Relaxed structures from a DFT study of the C54 TiSi2(001) / 4 atomic planes of hcp Ti(0001) / bcc Mo(110) junction

They can include metastable forms and reference structures, such as a clean host or a free molecule. Learned potentials proposed many of the starting structures, and made any amorphous part.

One of the parted halves (Mo105Ti76, net moment 20.6 μB), relaxed in r2SCAN with the first 42 atoms held:
181
Lattice="12.8294 0 0 6.2543 11.1987 0 0 0 43" pbc="T T F"
Mo 7.086 0.081 33.142
Mo 12.271 0.614 33.142
Mo 4.627 1.148 33.142
Mo 9.812 1.681 33.142
Mo 2.168 2.214 33.142
Mo 7.354 2.748 33.142
Mo 12.539 3.281 33.142
Mo 4.895 3.814 33.142
Mo 10.08 4.347 33.142
Mo 15.265 4.881 33.142
Mo 7.621 5.414 33.142
Mo 12.806 5.947 33.142
Mo 5.162 6.48 33.142
Mo 10.347 7.014 33.142
Mo 15.532 7.547 33.142
Mo 7.888 8.08 33.142
Mo 13.073 8.614 33.142
Mo 5.429 9.147 33.142
Mo 10.614 9.68 33.142
Mo 15.8 10.213 33.142
Mo 8.155 10.747 33.142
Mo 3.264 0.348 35.401
Mo 8.449 0.881 35.401
Mo 0.805 1.414 35.401
Mo 5.99 1.948 35.401
Mo 11.176 2.481 35.401
Mo 3.531 3.014 35.401
Mo 8.717 3.547 35.401
Mo 13.902 4.081 35.401
Mo 6.258 4.614 35.401
Mo 11.443 5.147 35.401
Mo 3.799 5.681 35.401
Mo 8.984 6.214 35.401
Mo 14.169 6.747 35.401
Mo 6.525 7.28 35.401
Mo 11.71 7.814 35.401
Mo 16.895 8.347 35.401
Mo 9.251 8.88 35.401
Mo 14.436 9.413 35.401
Mo 6.792 9.947 35.401
Mo 11.977 10.48 35.401
Mo 17.163 11.013 35.401
Ti 11.381 0.402 17.207
Ti 6.317 0.99 17.203
Ti 1.226 1.569 17.198
Ti 9.004 2.161 17.224
Ti 3.917 2.742 17.18
Ti 11.689 3.343 17.227
Ti 6.615 3.93 17.188
Ti 14.355 4.525 17.201
Ti 9.297 5.113 17.208
Ti 4.206 5.69 17.192
Ti 11.986 6.286 17.231
Ti 6.904 6.87 17.179
Ti 14.663 7.473 17.217
Ti 9.592 8.061 17.196
Ti 17.331 8.647 17.199
Ti 12.277 9.236 17.214
Ti 7.187 9.814 17.185
Ti 14.966 10.412 17.232
Ti 9.89 10.999 17.181
Ti 1.936 0.024 19.357
Ti 9.696 0.631 19.414
Ti 4.606 1.218 19.37
Ti 12.365 1.791 19.406
Ti 7.302 2.408 19.386
Ti 2.222 2.983 19.368
Ti 9.988 3.59 19.399
Ti 4.911 4.151 19.36
Ti 12.674 4.747 19.417
Ti 7.591 5.348 19.375
Ti 15.341 5.922 19.391
Ti 10.28 6.536 19.388
Ti 5.208 7.102 19.36
Ti 12.97 7.712 19.407
Ti 7.883 8.284 19.366
Ti 15.648 8.866 19.415
Ti 10.576 9.478 19.381
Ti 18.322 10.055 19.378
Ti 13.26 10.663 19.392
Ti 11.372 0.305 21.824
Ti 6.323 1.036 21.797
Ti 1.254 1.498 21.771
Ti 9.015 2.231 21.832
Ti 3.908 2.738 21.769
Ti 11.665 3.332 21.836
Ti 6.602 3.959 21.776
Ti 14.367 4.426 21.805
Ti 9.313 5.173 21.812
Ti 4.218 5.647 21.768
Ti 11.976 6.35 21.834
Ti 6.887 6.875 21.772
Ti 14.643 7.405 21.832
Ti 9.589 8.098 21.784
Ti 17.362 8.557 21.783
Ti 12.298 9.305 21.824
Ti 7.187 9.796 21.768
Ti 14.943 10.451 21.836
Ti 9.87 11.016 21.774
Ti 12.408 1.728 24.035
Ti 15.691 8.899 24.027
Ti 9.751 0.826 24.095
Ti 4.637 1.178 24.063
Ti 7.359 2.52 24.081
Ti 2.213 2.76 24.082
Ti 10.066 3.81 24.115
Ti 4.909 4.027 24.068
Ti 12.715 4.881 24.06
Ti 7.631 5.357 24.066
Ti 15.37 5.765 24.061
Ti 10.348 6.697 24.097
Ti 5.189 6.9 24.085
Ti 13.041 7.933 24.108
Ti 7.899 8.201 24.063
Ti 10.624 9.538 24.071
Ti 5.5 9.843 24.076
Ti 13.337 10.862 24.112
Ti 8.174 11.057 24.078
Mo 3.285 0.382 26.347
Mo 5.983 1.923 26.349
Mo 6.271 4.629 26.345
Mo 9.255 8.874 26.345
Mo 8.404 0.827 26.423
Mo 0.846 1.461 26.406
Mo 11.153 2.457 26.395
Mo 3.567 3.074 26.368
Mo 8.685 3.484 26.38
Mo 13.917 4.1 26.386
Mo 11.4 5.1 26.425
Mo 3.845 5.736 26.406
Mo 8.968 6.171 26.355
Mo 14.157 6.737 26.384
Mo 6.553 7.331 26.354
Mo 11.67 7.752 26.402
Mo 16.924 8.382 26.396
Mo 14.405 9.378 26.41
Mo 6.835 10.007 26.389
Mo 11.954 10.424 26.365
Mo 17.165 11.018 26.381
Mo 7.084 0.073 28.626
Mo 4.625 1.148 28.598
Mo 2.167 2.228 28.622
Mo 7.35 2.747 28.612
Mo 4.895 3.815 28.605
Mo 10.079 4.333 28.632
Mo 15.264 4.896 28.647
Mo 7.619 5.413 28.6
Mo 5.161 6.489 28.615
Mo 10.344 7.011 28.619
Mo 7.887 8.081 28.601
Mo 13.075 8.596 28.639
Mo 5.428 9.163 28.633
Mo 10.612 9.679 28.604
Mo 8.156 10.75 28.61
Mo 12.271 0.627 28.662
Mo 9.816 1.663 28.651
Mo 12.539 3.279 28.675
Mo 12.809 5.932 28.663
Mo 15.532 7.554 28.671
Mo 15.801 10.204 28.672
Mo 3.266 0.35 30.874
Mo 8.442 0.884 30.888
Mo 0.812 1.408 30.889
Mo 5.987 1.947 30.875
Mo 11.172 2.485 30.894
Mo 3.536 3.013 30.878
Mo 8.71 3.548 30.88
Mo 13.906 4.075 30.893
Mo 6.258 4.616 30.874
Mo 11.436 5.152 30.891
Mo 3.805 5.676 30.886
Mo 8.979 6.213 30.875
Mo 14.168 6.748 30.894
Mo 6.528 7.282 30.875
Mo 11.703 7.815 30.884
Mo 16.901 8.34 30.892
Mo 9.249 8.881 30.875
Mo 14.431 9.419 30.894
Mo 6.797 9.944 30.882
Mo 11.972 10.479 30.876
Mo 17.164 11.011 30.893

One of the parted halves (Si70Ti111), relaxed in r2SCAN with the first 42 atoms held:
181
Lattice="12.8294 0 0 6.2543 11.1987 0 0 0 43" pbc="T T F"
Ti 6.415 0 6.504
Si 9.186 0.538 6.5
Si 11.868 1.062 6.5
Ti 1.81 1.6 6.504
Si 4.581 2.138 6.5
Si 7.263 2.662 6.5
Ti 10.034 3.2 6.504
Si 12.805 3.737 6.5
Si 2.659 4.262 6.5
Ti 5.43 4.799 6.504
Si 8.2 5.337 6.5
Si 10.883 5.861 6.5
Ti 13.654 6.399 6.504
Si 16.425 6.937 6.5
Si 6.278 7.461 6.5
Ti 9.049 7.999 6.504
Si 11.82 8.537 6.5
Si 14.503 9.061 6.5
Ti 17.274 9.599 6.504
Si 7.215 10.137 6.5
Si 9.898 10.661 6.5
Ti 0 0 8.613
Si 2.771 0.538 8.617
Si 5.454 1.062 8.617
Ti 8.225 1.6 8.613
Si 10.995 2.138 8.617
Si 13.678 2.662 8.617
Ti 3.62 3.2 8.613
Si 6.391 3.737 8.617
Si 9.073 4.262 8.617
Ti 11.844 4.799 8.613
Si 14.615 5.337 8.617
Si 4.468 5.861 8.617
Ti 7.239 6.399 8.613
Si 10.01 6.937 8.617
Si 12.693 7.461 8.617
Ti 15.464 7.999 8.613
Si 5.406 8.537 8.617
Si 8.088 9.061 8.617
Ti 10.859 9.599 8.613
Si 13.63 10.137 8.617
Si 16.313 10.661 8.617
Ti 10.52 0.811 10.732
Si 13.236 1.389 10.707
Ti 14.144 4.008 10.749
Si 14.984 6.659 10.746
Si 10.465 8.2 10.706
Ti 13.169 8.792 10.732
Si 15.948 9.334 10.744
Ti 8.562 10.397 10.712
Si 7.738 0.267 10.752
Si 3.153 1.861 10.787
Ti 5.932 2.399 10.759
Si 8.711 2.941 10.75
Si 11.366 3.457 10.774
Si 4.113 4.526 10.761
Si 6.753 5.073 10.763
Ti 9.555 5.587 10.753
Si 12.33 6.143 10.774
Ti 4.937 7.197 10.754
Si 7.718 7.737 10.779
Si 5.798 9.854 10.759
Si 11.324 10.94 10.765
Si 1.396 0.452 12.703
Si 9.48 9.142 12.704
Si 12.338 9.941 12.784
Si 17.626 10.878 12.772
Ti 4.071 0.688 12.941
Si 6.907 1.384 12.878
Si 9.589 1.863 12.872
Ti 12.386 2.366 12.899
Si 2.294 3.031 12.868
Si 4.967 3.416 12.915
Ti 7.707 3.981 12.869
Si 10.535 4.469 12.884
Si 13.16 5.117 12.864
Ti 3.148 5.613 12.864
Si 5.884 6.18 12.92
Si 8.562 6.559 12.852
Ti 11.32 7.239 12.911
Si 14.107 7.746 12.858
Si 16.795 8.221 12.854
Ti 6.8 8.911 12.938
Ti 14.982 10.402 12.885
Si 8.598 10.401 14.628
Si 12.711 0.155 14.692
Si 10.992 9.473 14.705
Ti 1.998 1.676 14.932
Ti 8.833 7.899 14.9
Ti 17.108 9.617 14.921
Ti 6.623 0.015 14.972
Si 9.348 0.61 15.029
Si 4.725 2.003 15.014
Ti 9.89 3.24 14.989
Ti 5.425 4.788 15.021
Ti 13.799 6.366 14.952
Si 6.11 7.631 15.024
Si 14.364 8.997 15.015
Si 7.263 2.665 15.107
Si 2.797 4.311 15.065
Si 8.035 5.304 15.058
Si 16.41 6.989 15.071
Si 12.477 2.509 15.513
Si 11.823 4.856 15.502
Si 11.24 7.181 15.524
Ti 7.091 9.675 16.597
Ti 10.109 11.162 16.653
Ti 12.446 9.196 16.925
Ti 11.269 0.498 16.953
Ti 9.646 5.447 17.016
Ti 3.562 2.835 17.109
Ti 14.011 4.32 17.068
Ti 7.159 6.738 17.134
Ti 14.827 7.615 17.148
Ti 6.1 1.507 17.236
Ti 8.78 1.958 17.156
Ti 4.686 8.318 17.186
Ti 15.132 10.351 17.207
Ti 3.936 5.587 17.276
Ti 7.032 4.088 17.357
Ti 9.718 8.225 17.401
Ti 1.087 1.582 17.535
Ti 11.327 3.352 17.552
Ti 12.247 6.316 17.65
Ti 13.254 10.802 19.219
Ti 10.73 9.703 19.323
Ti 18.376 10.223 19.305
Ti 8.29 11.018 19.281
Ti 9.74 0.695 19.427
Ti 4.368 1.293 19.377
Ti 4.999 4.063 19.424
Ti 5.296 6.983 19.416
Ti 7.685 8.391 19.363
Ti 2.333 3.192 19.525
Ti 15.127 5.976 19.458
Ti 13.078 8.023 19.471
Ti 15.792 8.837 19.498
Ti 7.302 2.444 19.63
Ti 9.819 3.667 19.598
Ti 7.721 5.521 19.565
Ti 10.281 6.543 19.556
Ti 12.201 1.796 19.651
Ti 12.709 4.573 19.665
Ti 1.361 1.578 21.642
Ti 6.222 0.931 21.748
Ti 12.095 6.395 21.746
Ti 9.565 8.221 21.656
Ti 17.519 8.642 21.747
Ti 14.87 10.519 21.713
Ti 11.275 0.228 21.818
Ti 4.195 5.688 21.751
Ti 12.355 9.239 21.817
Ti 7.126 9.992 21.754
Ti 9.838 11.077 21.758
Ti 9.098 2.143 21.869
Ti 4.1 2.801 21.877
Ti 6.643 4.115 21.86
Ti 14.419 4.483 21.935
Ti 9.318 5.058 21.927
Ti 7.028 6.878 21.877
Ti 14.702 7.406 21.88
Ti 11.637 3.386 21.995
Ti 12.467 1.672 23.822
Ti 10.323 6.662 23.809
Ti 15.734 8.984 23.808
Ti 7.249 2.416 23.86
Ti 2.263 2.874 23.946
Ti 5.217 7.083 23.909
Ti 7.956 8.393 23.861
Ti 10.608 9.495 23.882
Ti 13.296 10.697 23.945
Ti 1.908 0.089 23.964
Ti 9.695 0.586 24.019
Ti 4.641 1.185 24.014
Ti 4.947 4.246 24.014
Ti 12.661 4.899 23.986
Ti 15.42 5.921 24.041
Ti 12.975 7.714 24.028
Ti 9.915 3.555 24.129
Ti 7.639 5.352 24.142
Ti 18.332 10.021 24.073

One of the parted halves (Si70Ti111, net moment 20.4 μB), relaxed in r2SCAN with the first 42 atoms held:
181
Lattice="12.8294 0 0 6.2543 11.1987 0 0 0 43" pbc="T T F"
Ti 6.415 0 6.504
Si 9.186 0.538 6.5
Si 11.868 1.062 6.5
Ti 1.81 1.6 6.504
Si 4.581 2.138 6.5
Si 7.263 2.662 6.5
Ti 10.034 3.2 6.504
Si 12.805 3.737 6.5
Si 2.659 4.262 6.5
Ti 5.43 4.799 6.504
Si 8.2 5.337 6.5
Si 10.883 5.861 6.5
Ti 13.654 6.399 6.504
Si 16.425 6.937 6.5
Si 6.278 7.461 6.5
Ti 9.049 7.999 6.504
Si 11.82 8.537 6.5
Si 14.503 9.061 6.5
Ti 17.274 9.599 6.504
Si 7.215 10.137 6.5
Si 9.898 10.661 6.5
Ti 0 0 8.613
Si 2.771 0.538 8.617
Si 5.454 1.062 8.617
Ti 8.225 1.6 8.613
Si 10.995 2.138 8.617
Si 13.678 2.662 8.617
Ti 3.62 3.2 8.613
Si 6.391 3.737 8.617
Si 9.073 4.262 8.617
Ti 11.844 4.799 8.613
Si 14.615 5.337 8.617
Si 4.468 5.861 8.617
Ti 7.239 6.399 8.613
Si 10.01 6.937 8.617
Si 12.693 7.461 8.617
Ti 15.464 7.999 8.613
Si 5.406 8.537 8.617
Si 8.088 9.061 8.617
Ti 10.859 9.599 8.613
Si 13.63 10.137 8.617
Si 16.313 10.661 8.617
Ti 10.519 0.813 10.73
Si 13.236 1.389 10.709
Si 8.708 2.943 10.749
Si 14.983 6.659 10.745
Si 10.459 8.204 10.704
Ti 13.164 8.792 10.731
Si 15.946 9.335 10.744
Ti 8.559 10.398 10.714
Si 7.735 0.266 10.752
Si 3.151 1.859 10.788
Ti 5.931 2.399 10.759
Si 11.365 3.457 10.775
Ti 14.144 4.007 10.751
Si 4.111 4.525 10.761
Si 6.751 5.074 10.763
Ti 9.552 5.588 10.754
Si 12.327 6.143 10.771
Ti 4.933 7.198 10.754
Si 7.712 7.738 10.779
Si 5.796 9.854 10.76
Si 11.322 10.941 10.766
Si 1.395 0.452 12.709
Si 9.47 9.14 12.706
Si 12.335 9.94 12.784
Si 17.622 10.881 12.77
Ti 4.069 0.685 12.947
Si 6.905 1.382 12.878
Si 9.587 1.866 12.868
Ti 12.384 2.366 12.9
Si 2.293 3.026 12.874
Si 4.962 3.409 12.912
Ti 7.704 3.98 12.868
Si 10.53 4.471 12.885
Si 13.157 5.118 12.861
Ti 3.144 5.61 12.864
Si 5.882 6.179 12.917
Si 8.552 6.561 12.851
Ti 11.315 7.241 12.901
Si 14.101 7.745 12.854
Si 16.788 8.22 12.854
Ti 6.789 8.908 12.94
Ti 14.979 10.401 12.885
Si 8.594 10.398 14.636
Si 12.703 0.156 14.691
Si 10.985 9.473 14.706
Ti 1.995 1.671 14.945
Ti 13.79 6.367 14.947
Ti 8.817 7.896 14.904
Ti 17.099 9.617 14.917
Ti 6.62 0.013 14.972
Si 9.347 0.62 15.019
Si 4.723 1.999 15.023
Ti 9.882 3.24 14.988
Ti 5.424 4.777 15.011
Si 6.089 7.627 15.034
Si 14.359 8.988 15.012
Si 7.258 2.658 15.107
Si 2.788 4.311 15.066
Si 8.034 5.301 15.059
Si 16.392 6.996 15.071
Si 12.471 2.508 15.515
Si 11.816 4.847 15.49
Si 11.225 7.174 15.499
Ti 7.069 9.685 16.596
Ti 10.121 11.168 16.654
Ti 12.447 9.188 16.927
Ti 11.255 0.506 16.95
Ti 9.634 5.448 17.023
Ti 3.567 2.84 17.117
Ti 14.009 4.329 17.063
Ti 7.146 6.729 17.135
Ti 6.108 1.492 17.248
Ti 8.78 1.956 17.154
Ti 14.818 7.613 17.152
Ti 17.497 8.367 17.207
Ti 15.113 10.365 17.176
Ti 3.999 5.583 17.265
Ti 7.035 4.081 17.353
Ti 9.723 8.237 17.384
Ti 1.05 1.596 17.562
Ti 11.314 3.353 17.553
Ti 12.244 6.327 17.613
Ti 13.284 10.774 19.246
Ti 10.735 9.695 19.329
Ti 18.395 10.244 19.297
Ti 8.312 11.031 19.276
Ti 9.724 0.683 19.445
Ti 4.388 1.306 19.394
Ti 5.003 4.082 19.419
Ti 15.164 5.979 19.433
Ti 5.277 7.014 19.429
Ti 7.709 8.391 19.359
Ti 2.326 3.199 19.536
Ti 13.053 7.979 19.482
Ti 15.761 8.899 19.474
Ti 7.3 2.468 19.649
Ti 9.805 3.682 19.607
Ti 12.697 4.635 19.635
Ti 7.701 5.521 19.572
Ti 10.3 6.55 19.562
Ti 12.194 1.831 19.691
Ti 1.365 1.548 21.633
Ti 9.556 8.197 21.713
Ti 7.14 9.966 21.746
Ti 11.273 0.262 21.84
Ti 6.239 0.939 21.767
Ti 4.168 5.678 21.782
Ti 12.079 6.375 21.845
Ti 17.454 8.66 21.765
Ti 12.309 9.262 21.83
Ti 14.878 10.518 21.801
Ti 9.849 11.052 21.762
Ti 9.108 2.166 21.894
Ti 4.062 2.815 21.869
Ti 6.596 4.114 21.894
Ti 14.32 4.521 21.92
Ti 9.257 5.087 21.941
Ti 6.962 6.914 21.895
Ti 14.695 7.474 21.866
Ti 11.609 3.486 21.954
Ti 12.44 1.788 23.837
Ti 7.259 2.416 23.911
Ti 10.284 6.629 23.924
Ti 7.917 8.396 23.949
Ti 15.711 8.978 23.925
Ti 1.926 0.082 23.959
Ti 4.62 1.215 24.012
Ti 2.219 2.953 23.979
Ti 15.359 5.943 24.047
Ti 5.172 7.1 23.975
Ti 10.588 9.522 23.957
Ti 18.358 10.007 24.035
Ti 13.259 10.694 24.014
Ti 9.706 0.649 24.092
Ti 4.891 4.235 24.078
Ti 12.638 4.845 24.118
Ti 13.002 7.762 24.06
Ti 9.953 3.599 24.169
Ti 7.599 5.397 24.154

One of the parted halves (Mo105), relaxed in r2SCAN with the first 42 atoms held:
105
Lattice="12.8294 0 0 6.2543 11.1987 0 0 0 43" pbc="T T F"
Mo 7.086 0.081 33.142
Mo 12.271 0.614 33.142
Mo 4.627 1.148 33.142
Mo 9.812 1.681 33.142
Mo 2.168 2.214 33.142
Mo 7.354 2.748 33.142
Mo 12.539 3.281 33.142
Mo 4.895 3.814 33.142
Mo 10.08 4.347 33.142
Mo 15.265 4.881 33.142
Mo 7.621 5.414 33.142
Mo 12.806 5.947 33.142
Mo 5.162 6.48 33.142
Mo 10.347 7.014 33.142
Mo 15.532 7.547 33.142
Mo 7.888 8.08 33.142
Mo 13.073 8.614 33.142
Mo 5.429 9.147 33.142
Mo 10.614 9.68 33.142
Mo 15.8 10.213 33.142
Mo 8.155 10.747 33.142
Mo 3.264 0.348 35.401
Mo 8.449 0.881 35.401
Mo 0.805 1.414 35.401
Mo 5.99 1.948 35.401
Mo 11.176 2.481 35.401
Mo 3.531 3.014 35.401
Mo 8.717 3.547 35.401
Mo 13.902 4.081 35.401
Mo 6.258 4.614 35.401
Mo 11.443 5.147 35.401
Mo 3.799 5.681 35.401
Mo 8.984 6.214 35.401
Mo 14.169 6.747 35.401
Mo 6.525 7.28 35.401
Mo 11.71 7.814 35.401
Mo 16.895 8.347 35.401
Mo 9.251 8.88 35.401
Mo 14.436 9.413 35.401
Mo 6.792 9.947 35.401
Mo 11.977 10.48 35.401
Mo 17.163 11.013 35.401
Mo 3.263 0.348 26.454
Mo 8.449 0.881 26.455
Mo 0.805 1.414 26.454
Mo 5.989 1.948 26.453
Mo 11.175 2.481 26.455
Mo 3.53 3.014 26.454
Mo 8.716 3.547 26.453
Mo 13.901 4.08 26.455
Mo 6.257 4.613 26.454
Mo 11.442 5.147 26.454
Mo 3.798 5.681 26.454
Mo 8.984 6.213 26.455
Mo 14.168 6.747 26.454
Mo 6.525 7.281 26.454
Mo 11.708 7.813 26.454
Mo 16.895 8.347 26.454
Mo 9.25 8.88 26.454
Mo 14.436 9.413 26.453
Mo 6.791 9.947 26.454
Mo 11.977 10.479 26.454
Mo 17.162 11.013 26.454
Mo 7.086 0.081 28.621
Mo 12.271 0.614 28.621
Mo 4.627 1.148 28.621
Mo 9.812 1.681 28.621
Mo 2.168 2.214 28.622
Mo 7.353 2.748 28.621
Mo 12.538 3.281 28.622
Mo 4.894 3.814 28.621
Mo 10.079 4.347 28.622
Mo 15.265 4.88 28.621
Mo 7.62 5.413 28.622
Mo 12.806 5.947 28.621
Mo 5.161 6.48 28.621
Mo 10.346 7.014 28.622
Mo 15.532 7.547 28.621
Mo 7.887 8.08 28.622
Mo 13.073 8.614 28.621
Mo 5.428 9.147 28.621
Mo 10.614 9.68 28.622
Mo 15.799 10.213 28.621
Mo 8.155 10.746 28.622
Mo 3.264 0.348 30.885
Mo 8.449 0.881 30.884
Mo 0.805 1.414 30.884
Mo 5.99 1.947 30.884
Mo 11.175 2.481 30.884
Mo 3.531 3.014 30.884
Mo 8.716 3.547 30.885
Mo 13.902 4.081 30.884
Mo 6.257 4.614 30.884
Mo 11.443 5.147 30.884
Mo 3.798 5.681 30.884
Mo 8.984 6.214 30.884
Mo 14.169 6.747 30.884
Mo 6.525 7.28 30.884
Mo 11.71 7.814 30.885
Mo 16.895 8.347 30.884
Mo 9.251 8.88 30.885
Mo 14.436 9.413 30.884
Mo 6.792 9.947 30.884
Mo 11.977 10.48 30.884
Mo 17.162 11.013 30.884
